Relaxed structures from a DFT study of these cases:
- MoCl5 adsorbed on a full inhibitor layer of iodoethane (bound by EtI + H* → C2H5* + HI; 4.5 per nm²) on amorphous Al2O3 with 7.2 OH per nm²
- the reaction O-H* + MoCl5 → O-MoCl4* + HCl at a full inhibitor layer of iodoethane (bound by EtI + H* → C2H5* + HI; 4.5 per nm²) on amorphous Al2O3 with 7.2 OH per nm²
- the reaction O-[C2H5]* + MoCl5 → O-MoCl4* + [C2H5]Cl at a full inhibitor layer of iodoethane (bound by EtI + H* → C2H5* + HI; 4.5 per nm²) on amorphous Al2O3 with 7.2 OH per nm²
- MoCl5 adsorbed on a full inhibitor layer of iodoethane (bound by EtI + H* → C2H5* + HI; 4.5 per nm²), less one molecule per cell, on amorphous Al2O3 with 7.2 OH per nm²
- the reaction MoCl5 → MoCl4* + Cl* at a full inhibitor layer of iodoethane (bound by EtI + H* → C2H5* + HI; 4.5 per nm²), less one molecule per cell, on amorphous Al2O3 with 7.2 OH per nm²
- the reaction O-H* + MoCl5 → O-MoCl4* + HCl at a full inhibitor layer of iodoethane (bound by EtI + H* → C2H5* + HI; 4.5 per nm²), less one molecule per cell, on amorphous Al2O3 with 7.2 OH per nm²
- the reaction O-[C2H5]* + MoCl5 → O-MoCl4* + [C2H5]Cl at a full inhibitor layer of iodoethane (bound by EtI + H* → C2H5* + HI; 4.5 per nm²), less one molecule per cell, on amorphous Al2O3 with 7.2 OH per nm²

They can include metastable forms and reference structures, such as a clean host or a free molecule. Learned potentials proposed many of the starting structures, and made any amorphous part.

A slab (Al36C10Cl5H34MoO61, net moment 1 μB), relaxed in r2SCAN+rVV10 with the first 52 atoms held:
147
Lattice="10.3634 0 0 -0.0736 10.699 0 0 0 30" pbc="T T F"
H 0.559 4.656 6
H 9.607 0.713 6.199
H 5.632 10.403 6.731
O 0.467 5.129 6.829
O 9.748 10.666 6.761
H 9.216 6.821 7.071
O 5.081 10.394 7.52
H 5.85 3.325 7.611
H 1.074 0.032 7.696
O 8.667 6.339 7.703
O 9.895 2.857 7.856
O 7.309 9.059 7.923
O 7.394 1.112 8.008
O 5.21 2.731 8.013
O 2.407 3.369 8.13
Al 9.449 4.684 8.081
Al 1.776 5.05 8.104
O 2.843 6.349 8.106
Al 8.641 10.293 8.097
O 1.708 0.529 8.281
Al 1.059 2.227 8.485
Al 5.694 1.061 8.626
O 7.882 4.029 8.639
O 9.609 8.793 8.656
Al 8.473 2.212 8.85
Al 5.698 9.097 8.78
Al 8.071 7.672 8.858
O 3.776 9.044 9.201
Al 3.864 3.176 9.336
O 0.419 4.942 9.326
O 9.387 0.712 9.424
Al 3.141 7.388 9.432
O 4.031 1.361 9.509
O 6.329 7.542 9.528
Al 2.936 10.63 9.5
O 5.972 10.427 9.972
Al 6.879 4.149 10.114
O 0.801 2.328 10.245
O 5.134 4.168 10.174
Al 10.305 8.272 10.16
O 1.593 7.613 10.329
O 9.011 7.104 10.36
O 7.605 2.534 10.503
O 2.728 4.054 10.619
Al 0.226 0.58 10.739
O 4.096 6.629 10.674
Al 0.954 4.024 10.781
O 1.936 10.629 10.955
O 7.274 5.504 11.122
Al 5.875 6.843 11.183
O 9.971 9.604 11.252
Al 4.009 4.947 11.604
Al 5.875 10.107 11.645
Al 8.889 5.936 11.704
O 10.07 4.559 11.963
Al 8.001 1.811 12.094
Al 1.985 7.272 12.079
O 9.737 1.323 12.22
O 6.387 8.455 12.226
O 2.476 5.649 12.549
O 4.374 10.514 12.53
O 6.87 0.543 12.574
O 5.235 5.962 12.606
O 0.279 7.434 12.672
Al 2.529 10.396 12.684
O 4.5 3.557 12.771
Al 10.086 9.129 12.893
O 2.712 8.544 13.064
O 7.596 3.111 13.17
O 2.304 1.406 13.346
O 8.637 5.949 13.509
O 0.856 10.227 13.554
Al 0.364 1.205 13.744
Al 3.492 2.565 13.835
Al 5.995 3.315 13.785
Al 9.726 4.404 13.823
Al 7.101 8.544 13.929
Al 5.369 0.205 14.046
O 8.853 8.607 13.994
O 0.331 2.934 14.345
Al 2.299 5.344 14.283
Al 5.154 6.158 14.301
O 5.054 1.875 14.494
Al 9.981 7.082 14.483
O 0.596 5.561 14.55
H 1.278 3.248 14.665
O 2.653 3.742 14.797
O 3.504 6.593 14.814
O 6.502 7.152 14.798
O 6.67 10.047 14.822
O 6.048 4.722 14.886
Al 2.854 8.295 14.921
O 9.354 0.971 14.958
O 3.997 9.723 14.984
Al 7.644 5.625 15.062
O 8.679 4.156 15.309
O 1.03 8.085 15.265
Al 8.048 0.107 15.809
Al 9.204 2.566 15.891
O 8.862 6.727 15.903
H 0.754 8.773 15.894
H 4.245 9.894 15.923
O 7.649 1.746 16.517
H 2.043 6.25 16.745
H 3.872 4.855 17.038
Cl 1.77 10.678 17.03
H 5.958 3.799 17.11
H 1.109 4.224 17.072
H 4.864 6.323 17.121
O 3.023 8.026 17.078
O 8.36 9.706 17.065
H 5.055 2.29 17.224
O 10.169 2.636 17.295
C 9.213 6.542 17.28
H 9.948 5.735 17.356
H 1.845 2.693 17.533
C 2.753 6.653 17.469
C 4.015 5.801 17.565
H 9.66 7.47 17.642
Cl 5.086 10.304 17.627
C 5.83 2.892 17.698
C 0.961 3.325 17.691
H 7.52 5.272 17.701
C 7.126 2.134 17.818
H 7.231 7.018 17.964
C 7.962 6.212 18.058
H 9.149 0.507 18.329
H 7.899 2.739 18.3
H 9.994 9.726 18.304
C 8.961 10.115 18.275
H 6.995 1.232 18.414
H 2.232 6.668 18.423
H 4.278 5.585 18.598
Mo 3.105 9.421 18.561
H 5.483 3.167 18.697
H 8.183 6.065 19.117
C 0.876 3.711 19.154
H 0.032 4.383 19.334
H 1.793 4.21 19.48
H 8.216 8.499 19.498
Cl 1.209 8.555 19.537
C 8.213 9.589 19.479
H 7.169 9.916 19.461
H 0.741 2.818 19.767
Cl 4.475 8.134 19.881
Cl 3.094 0.51 20.016
H 8.681 9.947 20.399

A slab (Al36C10H34O61), relaxed in r2SCAN+rVV10 with the first 52 atoms held:
141
Lattice="10.3634 0 0 -0.0736 10.699 0 0 0 27.5" pbc="T T F"
H 0.559 4.656 6
H 9.607 0.713 6.199
H 5.632 10.403 6.731
O 0.467 5.129 6.829
O 9.748 10.666 6.761
H 9.216 6.821 7.071
O 5.081 10.394 7.52
H 5.85 3.325 7.611
H 1.074 0.032 7.696
O 8.667 6.339 7.703
O 9.895 2.857 7.856
O 7.309 9.059 7.923
O 7.394 1.112 8.008
O 5.21 2.731 8.013
O 2.407 3.369 8.13
Al 9.449 4.684 8.081
Al 1.776 5.05 8.104
O 2.843 6.349 8.106
Al 8.641 10.293 8.097
O 1.708 0.529 8.281
Al 1.059 2.227 8.485
Al 5.694 1.061 8.626
O 7.882 4.029 8.639
O 9.609 8.793 8.656
Al 8.473 2.212 8.85
Al 5.698 9.097 8.78
Al 8.071 7.672 8.858
O 3.776 9.044 9.201
Al 3.864 3.176 9.336
O 0.419 4.942 9.326
O 9.387 0.712 9.424
Al 3.141 7.388 9.432
O 4.031 1.361 9.509
O 6.329 7.542 9.528
Al 2.936 10.63 9.5
O 5.972 10.427 9.972
Al 6.879 4.149 10.114
O 0.801 2.328 10.245
O 5.134 4.168 10.174
Al 10.305 8.272 10.16
O 1.593 7.613 10.329
O 9.011 7.104 10.36
O 7.605 2.534 10.503
O 2.728 4.054 10.619
Al 0.226 0.58 10.739
O 4.096 6.629 10.674
Al 0.954 4.024 10.781
O 1.936 10.629 10.955
O 7.274 5.504 11.122
Al 5.875 6.843 11.183
O 9.971 9.604 11.252
Al 4.009 4.947 11.604
Al 5.886 10.113 11.644
Al 8.892 5.934 11.698
O 10.061 4.548 11.959
Al 8.006 1.812 12.089
Al 1.986 7.27 12.082
O 9.739 1.332 12.209
O 6.375 8.447 12.208
O 4.386 10.53 12.503
O 6.887 0.54 12.586
O 2.477 5.653 12.565
O 5.231 5.965 12.618
O 0.267 7.42 12.658
Al 2.55 10.396 12.69
O 4.505 3.559 12.754
Al 10.093 9.121 12.898
O 2.724 8.537 13.067
O 7.605 3.121 13.163
O 2.296 1.426 13.318
O 8.616 5.934 13.504
O 0.869 10.227 13.544
Al 0.385 1.21 13.711
Al 3.489 2.58 13.815
Al 5.995 3.325 13.771
Al 9.696 4.375 13.813
Al 7.074 8.51 13.901
Al 5.355 0.227 14.046
O 8.825 8.602 13.971
Al 2.276 5.361 14.306
Al 5.118 6.145 14.32
O 0.314 2.919 14.361
O 5.06 1.905 14.488
O 0.561 5.528 14.542
Al 9.949 7.05 14.46
H 1.272 3.255 14.651
O 2.631 3.742 14.778
O 6.487 7.13 14.794
O 6.63 9.995 14.817
O 9.379 0.936 14.917
O 6.021 4.704 14.909
O 3.484 6.579 14.875
Al 2.839 8.342 14.939
O 3.892 9.979 14.907
Al 7.617 5.604 15.053
O 0.965 8.053 15.196
O 8.643 4.124 15.306
Al 8.027 10.695 15.707
Al 9.148 2.518 15.851
O 8.842 6.686 15.905
H 3.906 10.041 15.882
H 0.725 8.579 15.969
H 1.992 1.547 16.435
O 7.592 1.623 16.383
O 3.036 8.62 16.689
O 8.528 9.615 16.941
H 4.988 0.988 16.983
H 1.221 3.895 16.967
H 9.97 5.574 17.235
C 9.261 6.409 17.243
O 10.029 2.571 17.326
H 6.41 2.932 17.428
C 2.008 1.958 17.45
C 6.832 1.931 17.562
H 3.006 2.365 17.628
C 0.955 3.043 17.61
H 1.905 7.139 17.595
H 9.761 7.298 17.632
H 7.561 5.167 17.714
H 3.649 6.919 17.682
C 2.857 7.683 17.717
C 5.729 0.92 17.782
H 0.032 9.405 17.805
H 6.054 10.602 17.823
H 9.79 0.325 17.919
C 9.451 9.96 17.957
H 1.832 1.133 18.144
C 8.048 6.08 18.081
H 7.335 6.907 18.053
H 7.522 1.958 18.411
H 0.975 3.413 18.645
H 5.218 1.12 18.725
H 8.328 5.888 19.118
C 2.877 8.373 19.067
H 2.08 9.118 19.128
H 3.83 8.887 19.213
C 8.897 9.622 19.327
H 8.651 8.562 19.4
H 7.985 10.193 19.517
H 2.742 7.654 19.879
H 9.622 9.865 20.107

A slab (Al36C10H34O61), relaxed in r2SCAN+rVV10 with the first 52 atoms held:
141
Lattice="10.3634 0 0 -0.0736 10.699 0 0 0 27.5" pbc="T T F"
H 0.559 4.656 6
H 9.607 0.713 6.199
H 5.632 10.403 6.731
O 0.467 5.129 6.829
O 9.748 10.666 6.761
H 9.216 6.821 7.071
O 5.081 10.394 7.52
H 5.85 3.325 7.611
H 1.074 0.032 7.696
O 8.667 6.339 7.703
O 9.895 2.857 7.856
O 7.309 9.059 7.923
O 7.394 1.112 8.008
O 5.21 2.731 8.013
O 2.407 3.369 8.13
Al 9.449 4.684 8.081
Al 1.776 5.05 8.104
O 2.843 6.349 8.106
Al 8.641 10.293 8.097
O 1.708 0.529 8.281
Al 1.059 2.227 8.485
Al 5.694 1.061 8.626
O 7.882 4.029 8.639
O 9.609 8.793 8.656
Al 8.473 2.212 8.85
Al 5.698 9.097 8.78
Al 8.071 7.672 8.858
O 3.776 9.044 9.201
Al 3.864 3.176 9.336
O 0.419 4.942 9.326
O 9.387 0.712 9.424
Al 3.141 7.388 9.432
O 4.031 1.361 9.509
O 6.329 7.542 9.528
Al 2.936 10.63 9.5
O 5.972 10.427 9.972
Al 6.879 4.149 10.114
O 0.801 2.328 10.245
O 5.134 4.168 10.174
Al 10.305 8.272 10.16
O 1.593 7.613 10.329
O 9.011 7.104 10.36
O 7.605 2.534 10.503
O 2.728 4.054 10.619
Al 0.226 0.58 10.739
O 4.096 6.629 10.674
Al 0.954 4.024 10.781
O 1.936 10.629 10.955
O 7.274 5.504 11.122
Al 5.875 6.843 11.183
O 9.971 9.604 11.252
Al 4.009 4.947 11.604
Al 5.884 10.111 11.644
Al 8.893 5.933 11.698
O 10.062 4.547 11.959
Al 8.003 1.809 12.089
Al 1.988 7.271 12.083
O 9.738 1.332 12.209
O 6.377 8.449 12.213
O 4.387 10.528 12.508
O 6.89 0.531 12.588
O 2.478 5.652 12.564
O 5.232 5.966 12.616
O 0.269 7.42 12.657
Al 2.548 10.397 12.689
O 4.503 3.562 12.753
Al 10.095 9.121 12.898
O 2.724 8.54 13.069
O 7.598 3.115 13.161
O 2.299 1.423 13.319
O 8.619 5.933 13.503
O 0.867 10.23 13.546
Al 0.384 1.214 13.711
Al 3.492 2.577 13.812
Al 5.993 3.329 13.769
Al 9.703 4.373 13.815
Al 7.08 8.519 13.907
Al 5.365 0.225 14.049
O 8.83 8.601 13.973
Al 2.28 5.356 14.306
Al 5.123 6.152 14.317
O 0.323 2.921 14.357
O 5.063 1.903 14.479
O 0.564 5.525 14.542
Al 9.952 7.048 14.457
H 1.281 3.255 14.652
O 2.637 3.738 14.781
O 6.493 7.136 14.795
O 6.644 10.005 14.835
O 9.376 0.952 14.922
O 6.023 4.712 14.902
O 3.487 6.578 14.87
Al 2.843 8.34 14.942
O 3.914 9.965 14.921
Al 7.621 5.607 15.051
O 0.97 8.049 15.19
O 8.639 4.12 15.301
Al 8.044 10.698 15.727
Al 9.148 2.524 15.868
O 8.851 6.68 15.907
H 3.937 10.022 15.895
H 0.737 8.546 15.985
O 7.624 1.603 16.466
O 3.028 8.602 16.697
O 8.57 9.621 16.955
H 4.981 2.063 17.081
H 1.257 3.954 17.099
H 1.722 2.26 17.176
H 5.912 3.546 17.23
H 9.983 5.512 17.186
C 9.307 6.373 17.228
O 10.056 2.614 17.321
H 2.18 6.818 17.33
H 4.661 6.556 17.393
C 1.014 2.998 17.589
H 9.858 7.238 17.605
C 5.735 2.569 17.684
H 7.578 5.194 17.749
C 2.819 7.64 17.697
H 0.144 9.437 17.665
C 7.011 1.764 17.764
H 9.874 0.334 17.878
C 9.563 9.961 17.904
C 8.115 6.081 18.109
H 7.434 6.933 18.121
H 6.814 0.764 18.164
C 4.13 7.062 18.203
H 7.746 2.243 18.416
H 2.278 8.102 18.535
H 4.773 7.857 18.586
H 5.335 2.72 18.689
H 3.954 6.338 19.003
C 1.23 3.124 19.083
H 8.43 5.861 19.131
H 2.259 3.417 19.303
C 9.135 9.572 19.305
H 8.931 8.502 19.37
H 0.557 3.877 19.5
H 1.024 2.173 19.578
H 8.224 10.106 19.586
H 9.915 9.823 20.027

A slab (Al36C10Cl5H34MoO61, net moment 1 μB), relaxed in r2SCAN+rVV10 with the first 52 atoms held:
147
Lattice="10.3634 0 0 -0.0736 10.699 0 0 0 30" pbc="T T F"
H 0.559 4.656 6
H 9.607 0.713 6.199
H 5.632 10.403 6.731
O 0.467 5.129 6.829
O 9.748 10.666 6.761
H 9.216 6.821 7.071
O 5.081 10.394 7.52
H 5.85 3.325 7.611
H 1.074 0.032 7.696
O 8.667 6.339 7.703
O 9.895 2.857 7.856
O 7.309 9.059 7.923
O 7.394 1.112 8.008
O 5.21 2.731 8.013
O 2.407 3.369 8.13
Al 9.449 4.684 8.081
Al 1.776 5.05 8.104
O 2.843 6.349 8.106
Al 8.641 10.293 8.097
O 1.708 0.529 8.281
Al 1.059 2.227 8.485
Al 5.694 1.061 8.626
O 7.882 4.029 8.639
O 9.609 8.793 8.656
Al 8.473 2.212 8.85
Al 5.698 9.097 8.78
Al 8.071 7.672 8.858
O 3.776 9.044 9.201
Al 3.864 3.176 9.336
O 0.419 4.942 9.326
O 9.387 0.712 9.424
Al 3.141 7.388 9.432
O 4.031 1.361 9.509
O 6.329 7.542 9.528
Al 2.936 10.63 9.5
O 5.972 10.427 9.972
Al 6.879 4.149 10.114
O 0.801 2.328 10.245
O 5.134 4.168 10.174
Al 10.305 8.272 10.16
O 1.593 7.613 10.329
O 9.011 7.104 10.36
O 7.605 2.534 10.503
O 2.728 4.054 10.619
Al 0.226 0.58 10.739
O 4.096 6.629 10.674
Al 0.954 4.024 10.781
O 1.936 10.629 10.955
O 7.274 5.504 11.122
Al 5.875 6.843 11.183
O 9.971 9.604 11.252
Al 4.009 4.947 11.604
Al 5.917 10.097 11.632
Al 8.897 5.937 11.695
O 10.037 4.548 11.928
Al 8.033 1.805 12.073
Al 1.986 7.251 12.086
O 9.76 1.33 12.226
O 6.41 8.431 12.19
O 4.428 10.506 12.486
O 6.933 0.517 12.574
O 2.482 5.629 12.6
O 5.22 5.975 12.621
O 0.251 7.39 12.638
Al 2.588 10.414 12.686
O 4.465 3.565 12.751
Al 10.144 9.106 12.899
O 7.635 3.15 13.102
O 2.681 8.563 13.051
O 2.37 1.426 13.359
O 8.612 5.912 13.515
O 0.869 10.259 13.571
Al 0.426 1.248 13.728
Al 6.013 3.354 13.676
Al 9.657 4.323 13.781
Al 3.549 2.569 13.888
Al 7.101 8.475 13.874
Al 5.452 0.199 14.024
O 8.855 8.627 13.984
O 0.491 3.009 14.094
Al 5.102 6.173 14.332
O 5.158 1.889 14.387
Al 2.289 5.392 14.358
O 0.557 5.485 14.513
Al 9.947 7.004 14.472
H 1.081 3.235 14.829
O 6.031 4.707 14.824
O 3.461 6.672 14.845
O 6.494 7.13 14.788
O 6.753 9.971 14.801
Al 2.801 8.401 14.939
O 4.005 9.947 14.871
O 9.423 1.127 14.991
O 2.998 3.88 15.034
Al 7.604 5.567 15.046
O 0.925 8.043 15.175
O 8.614 4.016 15.299
Al 8.279 10.519 15.611
H 0.523 8.66 15.812
H 3.955 10.073 15.839
O 8.811 6.625 15.898
Al 8.868 2.471 16.14
O 7.654 1.166 16.664
O 2.947 8.813 16.665
O 9.213 9.504 16.677
Cl 2.248 1.621 16.752
Cl 5.349 2.802 17.023
Mo 3.301 3.687 17.204
Cl 1.444 4.979 17.322
C 9.084 6.459 17.299
H 0.739 10.009 17.356
H 9.351 5.415 17.468
Cl 4.534 5.665 17.547
H 9.938 7.088 17.543
H 6.313 9.622 17.531
H 5.202 0.238 17.614
O 9.598 2.946 17.596
H 9.966 0.501 17.692
C 10.053 10.118 17.657
H 2.743 7.102 17.775
H 1.351 8.159 17.794
C 2.447 8.162 17.791
H 7.038 6.159 17.909
H 7.57 7.853 17.918
C 7.244 0.852 18.02
C 7.876 6.828 18.12
C 6.046 10.544 18.052
H 8.106 0.455 18.546
H 6.964 1.78 18.516
C 9.923 2.682 18.933
H 0.637 2.499 19.013
C 9.865 9.534 19.045
H 10.162 8.487 19.09
H 4.054 8.677 19.116
C 2.971 8.796 19.061
H 2.741 9.865 19.079
H 5.832 10.288 19.091
H 8.105 6.729 19.184
H 9.426 1.771 19.291
H 8.825 9.588 19.373
Cl 3.15 3.256 19.451
H 10.074 4.74 19.577
C 9.526 3.833 19.836
H 8.456 4.037 19.751
H 0.118 10.086 19.759
H 2.528 8.324 19.941
H 9.75 3.588 20.877

A slab (Al36C10Cl4H33MoO61, net moment 1 μB), relaxed in r2SCAN+rVV10 with the first 52 atoms held:
145
Lattice="10.3634 0 0 -0.0736 10.699 0 0 0 30" pbc="T T F"
H 0.559 4.656 6
H 9.607 0.713 6.199
H 5.632 10.403 6.731
O 0.467 5.129 6.829
O 9.748 10.666 6.761
H 9.216 6.821 7.071
O 5.081 10.394 7.52
H 5.85 3.325 7.611
H 1.074 0.032 7.696
O 8.667 6.339 7.703
O 9.895 2.857 7.856
O 7.309 9.059 7.923
O 7.394 1.112 8.008
O 5.21 2.731 8.013
O 2.407 3.369 8.13
Al 9.449 4.684 8.081
Al 1.776 5.05 8.104
O 2.843 6.349 8.106
Al 8.641 10.293 8.097
O 1.708 0.529 8.281
Al 1.059 2.227 8.485
Al 5.694 1.061 8.626
O 7.882 4.029 8.639
O 9.609 8.793 8.656
Al 8.473 2.212 8.85
Al 5.698 9.097 8.78
Al 8.071 7.672 8.858
O 3.776 9.044 9.201
Al 3.864 3.176 9.336
O 0.419 4.942 9.326
O 9.387 0.712 9.424
Al 3.141 7.388 9.432
O 4.031 1.361 9.509
O 6.329 7.542 9.528
Al 2.936 10.63 9.5
O 5.972 10.427 9.972
Al 6.879 4.149 10.114
O 0.801 2.328 10.245
O 5.134 4.168 10.174
Al 10.305 8.272 10.16
O 1.593 7.613 10.329
O 9.011 7.104 10.36
O 7.605 2.534 10.503
O 2.728 4.054 10.619
Al 0.226 0.58 10.739
O 4.096 6.629 10.674
Al 0.954 4.024 10.781
O 1.936 10.629 10.955
O 7.274 5.504 11.122
Al 5.875 6.843 11.183
O 9.971 9.604 11.252
Al 4.009 4.947 11.604
Al 8.89 5.932 11.696
Al 5.926 10.129 11.679
O 10.071 4.554 11.967
Al 8.059 1.792 12.072
Al 1.972 7.268 12.077
O 9.809 1.368 12.211
O 6.356 8.422 12.21
O 7.143 0.395 12.482
O 2.472 5.654 12.563
O 5.223 5.95 12.607
O 4.425 10.495 12.646
O 0.259 7.43 12.66
Al 2.534 10.394 12.676
O 4.494 3.545 12.768
Al 10.05 9.127 12.888
O 2.733 8.534 13.069
O 7.582 3.073 13.156
O 2.313 1.395 13.338
O 8.624 5.937 13.5
O 0.856 10.207 13.523
Al 0.388 1.196 13.742
Al 3.488 2.564 13.833
Al 5.988 3.277 13.777
Al 9.717 4.382 13.82
Al 7.06 8.543 13.893
O 8.815 8.605 13.993
Al 5.152 0.111 14.301
Al 2.276 5.333 14.293
Al 5.122 6.135 14.302
O 0.321 2.917 14.382
O 5.042 1.854 14.494
Al 9.936 7.059 14.466
O 0.573 5.549 14.556
H 1.272 3.239 14.694
O 2.636 3.732 14.795
O 6.47 7.142 14.775
O 6.593 10.021 14.846
O 9.32 0.957 14.9
O 6.014 4.694 14.889
O 3.477 6.571 14.869
Al 2.805 8.288 14.897
Al 7.606 5.598 15.028
O 0.954 8.08 15.211
O 3.817 9.835 15.226
O 8.638 4.126 15.281
H 0.651 8.863 15.701
Al 8.07 0.037 15.765
Al 9.173 2.538 15.86
O 8.819 6.685 15.887
Cl 1.483 0.279 16.445
O 7.676 1.643 16.553
O 2.905 8.28 16.842
H 1.88 6.522 17.032
O 8.505 9.631 16.985
H 1.764 2.875 17.128
Mo 3.455 10.135 17.244
O 10.08 2.677 17.308
C 9.055 6.502 17.281
H 9.54 5.531 17.436
Cl 4.138 1.642 17.499
H 6.177 3.608 17.476
H 0.896 4.363 17.474
H 4.332 6.091 17.466
H 7.023 5.84 17.597
H 9.725 7.291 17.626
C 0.916 3.281 17.695
C 2.48 7.177 17.667
C 7.319 1.846 17.941
H 7.298 7.569 17.86
Cl 5.528 9.476 17.889
C 7.727 6.58 17.997
H 10.242 9.313 18.034
H 9.744 0.266 18.078
H 7.832 3.908 18.07
C 9.328 9.924 18.099
H 6.496 1.174 18.175
C 6.946 3.283 18.179
C 3.664 6.445 18.253
H 1.839 7.582 18.453
H 8.18 1.583 18.557
H 3.298 5.576 18.804
H 4.226 7.08 18.938
H 7.833 6.363 19.062
C 1.149 3.058 19.176
H 6.564 3.408 19.195
Cl 2.458 9.98 19.315
H 1.202 1.987 19.383
C 8.666 9.646 19.436
H 2.088 3.512 19.502
H 8.393 8.597 19.546
H 7.765 10.245 19.571
H 0.33 3.482 19.762
H 9.367 9.901 20.235

A slab (Al36C10H34O61), relaxed in r2SCAN+rVV10 with the first 52 atoms held:
141
Lattice="10.3634 0 0 -0.0736 10.699 0 0 0 27.5" pbc="T T F"
H 0.559 4.656 6
H 9.607 0.713 6.199
H 5.632 10.403 6.731
O 0.467 5.129 6.829
O 9.748 10.666 6.761
H 9.216 6.821 7.071
O 5.081 10.394 7.52
H 5.85 3.325 7.611
H 1.074 0.032 7.696
O 8.667 6.339 7.703
O 9.895 2.857 7.856
O 7.309 9.059 7.923
O 7.394 1.112 8.008
O 5.21 2.731 8.013
O 2.407 3.369 8.13
Al 9.449 4.684 8.081
Al 1.776 5.05 8.104
O 2.843 6.349 8.106
Al 8.641 10.293 8.097
O 1.708 0.529 8.281
Al 1.059 2.227 8.485
Al 5.694 1.061 8.626
O 7.882 4.029 8.639
O 9.609 8.793 8.656
Al 8.473 2.212 8.85
Al 5.698 9.097 8.78
Al 8.071 7.672 8.858
O 3.776 9.044 9.201
Al 3.864 3.176 9.336
O 0.419 4.942 9.326
O 9.387 0.712 9.424
Al 3.141 7.388 9.432
O 4.031 1.361 9.509
O 6.329 7.542 9.528
Al 2.936 10.63 9.5
O 5.972 10.427 9.972
Al 6.879 4.149 10.114
O 0.801 2.328 10.245
O 5.134 4.168 10.174
Al 10.305 8.272 10.16
O 1.593 7.613 10.329
O 9.011 7.104 10.36
O 7.605 2.534 10.503
O 2.728 4.054 10.619
Al 0.226 0.58 10.739
O 4.096 6.629 10.674
Al 0.954 4.024 10.781
O 1.936 10.629 10.955
O 7.274 5.504 11.122
Al 5.875 6.843 11.183
O 9.971 9.604 11.252
Al 4.009 4.947 11.604
Al 5.885 10.113 11.644
Al 8.892 5.933 11.698
O 10.063 4.549 11.959
Al 8.005 1.813 12.09
Al 1.986 7.273 12.082
O 9.739 1.331 12.209
O 6.379 8.449 12.21
O 4.386 10.532 12.501
O 6.884 0.543 12.586
O 2.476 5.654 12.561
O 5.233 5.965 12.617
O 0.268 7.424 12.663
Al 2.549 10.395 12.691
O 4.504 3.561 12.755
Al 10.09 9.124 12.9
O 2.726 8.536 13.069
O 7.604 3.124 13.161
O 2.296 1.425 13.319
O 8.618 5.935 13.502
O 0.87 10.225 13.544
Al 0.382 1.205 13.713
Al 3.49 2.577 13.813
Al 5.995 3.327 13.769
Al 9.7 4.376 13.812
Al 7.077 8.516 13.905
Al 5.357 0.23 14.043
O 8.83 8.605 13.987
Al 2.277 5.361 14.301
Al 5.122 6.147 14.319
O 0.313 2.917 14.361
O 5.061 1.908 14.489
O 0.563 5.528 14.54
Al 9.953 7.052 14.464
H 1.279 3.255 14.648
O 2.623 3.739 14.771
O 6.494 7.131 14.793
O 6.632 10 14.818
O 9.375 0.929 14.915
O 6.023 4.706 14.909
O 3.487 6.577 14.871
Al 2.842 8.342 14.941
O 3.891 9.985 14.904
Al 7.622 5.605 15.051
O 0.974 8.049 15.209
O 8.648 4.125 15.307
Al 8.093 0.008 15.725
Al 9.167 2.516 15.842
O 8.849 6.677 15.912
H 3.911 10.031 15.88
H 0.735 8.55 16
O 7.594 1.65 16.368
H 2.1 1.645 16.515
O 3.061 8.617 16.69
H 1.16 3.972 16.923
H 5.036 0.854 17.015
O 8.511 9.66 16.994
H 6.237 2.988 17.125
H 9.797 5.368 17.199
C 9.321 6.352 17.223
O 10.072 2.539 17.304
H 4.938 6.781 17.283
C 6.752 2.078 17.449
H 2.429 6.772 17.392
C 2.094 2.13 17.498
H 10.073 7.092 17.502
H 3.054 2.636 17.624
C 0.95 3.126 17.594
C 3.009 7.655 17.709
H 0.669 10.144 17.71
C 5.751 1.01 17.825
H 7.422 5.61 17.93
H 6.248 0.064 18.053
C 4.402 7.218 18.129
C 8.163 6.377 18.191
H 7.676 7.353 18.168
H 8.922 0.512 18.346
H 2 1.349 18.254
H 7.397 2.326 18.298
C 8.948 10.122 18.259
H 4.978 8.079 18.477
C 0.034 9.761 18.513
H 0.918 3.538 18.613
H 2.486 8.078 18.578
H 0.168 8.681 18.585
H 5.185 1.32 18.705
H 4.36 6.478 18.932
H 8.315 9.671 19.038
H 8.503 6.161 19.205
H 0.383 10.202 19.451
